Relaxed point defects in SrMg2Cu9 (P63/mmc)

Each is one defect in a periodic cell, named by the atoms that it adds and removes. Nearby atoms may have rearranged, and its site needn't be the most stable one. Unless it was free, the lattice is the bulk crystal's, which may come from another functional.

One interstitial H atom (Cu54HMg12Sr6), relaxed in r2SCAN with the lattice free:
73
Lattice="-7.5651 -4.4119 -0.0012 7.5651 -4.412 -0.0012 0 0.0044 15.9888" pbc="T T T"
Cu -2.51 -4.424 -0.001
Mg -5.021 -5.88 0.483
Mg 0.001 -5.88 0.483
Mg -2.51 -1.472 0.476
Cu -2.51 -5.905 1.913
Cu 2.507 -5.893 1.948
Cu -6.283 -3.663 1.949
Cu 1.263 -3.663 1.949
Cu 3.801 -3.707 1.926
Cu 6.31 -3.707 1.926
Cu -3.786 -3.627 1.923
Cu -1.234 -3.627 1.923
Cu 0.039 -1.481 1.949
H -2.51 -5.863 3.61
Cu 0.012 -8.81 3.996
Sr -4.991 -5.871 3.996
Sr -0.029 -5.871 3.996
Sr 5.055 -5.87 3.999
Cu 2.533 -4.398 3.997
Cu -2.51 -4.26 4.022
Cu 5.055 -3.063 4.014
Cu -5.029 -2.935 3.997
Cu 0.009 -2.935 3.997
Cu 1.283 -8.07 6.046
Cu 2.51 -5.886 6.048
Cu 1.262 -3.658 6.047
Cu 0.035 -1.474 6.049
Cu -2.51 -5.898 6.073
Cu 3.803 -3.679 6.061
Cu 6.307 -3.679 6.061
Cu -3.785 -3.636 6.061
Cu -1.235 -3.636 6.061
Mg -5.027 -5.872 7.507
Mg 0.007 -5.872 7.507
Mg -2.51 -1.462 7.52
Cu -7.552 -4.409 8
Cu -2.51 -4.401 7.993
Cu 2.532 -4.409 8
Mg -2.51 -7.355 8.484
Mg -5.033 -2.94 8.485
Mg 0.013 -2.94 8.485
Cu 0.013 -7.338 9.943
Cu -6.28 -5.157 9.941
Cu -3.779 -5.157 9.939
Cu -1.241 -5.157 9.939
Cu 1.26 -5.157 9.941
Cu 3.805 -5.152 9.949
Cu -2.51 -2.927 9.943
Cu 2.532 -2.926 9.944
Cu -1.26 -0.74 9.95
Sr -2.51 -7.349 11.996
Cu -5.031 -5.875 11.985
Cu 0.011 -5.875 11.985
Cu -2.51 -4.413 11.988
Cu 2.533 -4.422 11.991
Sr -5.032 -2.943 11.987
Sr 0.012 -2.943 11.987
Cu -2.51 -1.467 11.995
Cu 0.012 -0.01 11.993
Cu 0.01 -7.34 14.035
Cu -3.782 -5.155 14.031
Cu -1.238 -5.155 14.031
Cu 1.256 -5.162 14.032
Cu 3.806 -5.153 14.037
Cu -2.51 -2.932 14.043
Cu 2.535 -2.928 14.036
Cu -1.261 -0.741 14.039
Cu 1.289 -0.75 14.034
Mg -2.51 -7.347 15.51
Mg -5.038 -2.938 15.491
Mg 0.018 -2.938 15.491
Cu -7.538 -4.419 15.977
Cu 2.518 -4.419 15.977
